Relaxed crystal structures

Ba3Si4Se (Pnma), relaxed in r2SCAN:
{"group": "Pnma", "cell": {"a": 8.968, "b": 12.957, "c": 8.755}, "sites": [["Ba", "4c", 0.4615, 0.25, 0.1016], ["Ba", "8d", 0.2763, 0.0572, 0.7193], ["Si", "8d", 0.0764, 0.1564, 0.0408], ["Si", "4c", 0.8471, 0.25, 0.0294], ["Si", "4c", 0.0177, 0.25, 0.8159], ["Se", "4b", 0, 0, 0.5]]}

Sr3Si4Se (Pnma), relaxed in r2SCAN:
{"group": "Pnma", "cell": {"a": 8.591, "b": 12.259, "c": 8.355}, "sites": [["Sr", "4c", 0.4601, 0.25, 0.0981], ["Sr", "8d", 0.2695, 0.0547, 0.7253], ["Si", "8d", 0.0734, 0.151, 0.0437], ["Si", "4c", 0.8348, 0.25, 0.035], ["Si", "4c", 0.0104, 0.25, 0.8093], ["Se", "4b", 0, 0, 0.5]]}

Sr4SiSe2 (I-42d), relaxed in r2SCAN:
{"group": "I-42d", "cell": {"a": 9.497, "c": 9.621}, "sites": [["Sr", "16e", 0.058, 0.3143, 0.9469], ["Si", "4a", 0, 0, 0], ["Se", "8d", 0.398, 0.25, 0.125]]}

Sr4SiTeSe (I212121), relaxed in r2SCAN:
{"group": "I2_12_12_1", "cell": {"a": 9.686, "b": 9.611, "c": 9.827}, "sites": [["Sr", "8d", 0.0669, 0.0591, 0.0755], ["Sr", "8d", 0.3155, 0.6934, 0.1711], ["Si", "4c", 0, 0.25, 0.3748], ["Se", "4a", 0.3906, 0, 0.25], ["Te", "4b", 0.25, 0.3617, 0]]}

Ba3Ge2Si2Se (Pnma), relaxed in r2SCAN:
{"group": "Pnma", "cell": {"a": 9.009, "b": 13.01, "c": 8.803}, "sites": [["Ba", "4c", 0.4583, 0.25, 0.1012], ["Ba", "8d", 0.2771, 0.055, 0.7193], ["Si", "8d", 0.0778, 0.157, 0.0419], ["Ge", "4c", 0.8389, 0.25, 0.0344], ["Ge", "4c", 0.0202, 0.25, 0.8077], ["Se", "4b", 0, 0, 0.5]]}

Ba2Si2Se (C2/c), relaxed in r2SCAN:
{"group": "C2/c", "cell": {"a": 18.727, "b": 9.322, "c": 8.406, "beta": 98.93}, "sites": [["Ba", "8f", 0.1554, 0.9033, 0.5201], ["Ba", "8f", 0.1399, 0.6056, 0.0593], ["Si", "8f", 0.0437, 0.6671, 0.3637], ["Si", "8f", 0.0401, 0.8605, 0.1588], ["Se", "8f", 0.266, 0.8499, 0.2419]]}

Ba3Si4Se (I4/mcm), relaxed in r2SCAN:
{"group": "I4/mcm", "cell": {"a": 8.777, "c": 12.759}, "sites": [["Ba", "4a", 0, 0, 0.25], ["Ba", "8h", 0.1779, 0.6779, 0], ["Si", "16l", 0.0989, 0.5989, 0.3138], ["Se", "4c", 0, 0, 0]]}

Ba3Si4Se (Pnma), relaxed in r2SCAN:
{"group": "Pnma", "cell": {"a": 12.511, "b": 9.183, "c": 8.807}, "sites": [["Ba", "4c", 0.0099, 0.25, 0.147], ["Ba", "8d", 0.3014, -0.0032, 0.0121], ["Si", "4c", 0.0045, 0.25, 0.572], ["Si", "4c", 0.1236, 0.25, 0.7884], ["Si", "8d", 0.9561, 0.1195, 0.7936], ["Se", "4c", 0.2605, 0.25, 0.2615]]}

Ba3Si4Se (R3c), relaxed in r2SCAN:
{"group": "R3c", "cell": {"a": 8.955, "c": 22.091}, "sites": [["Ba", "18b", 0.4261, 0.005, 0.25], ["Si", "6a", 0, 0, 0.3117], ["Si", "18b", 0.1576, 0.151, 0.2232], ["Se", "6a", 0, 0, 0.0038]]}
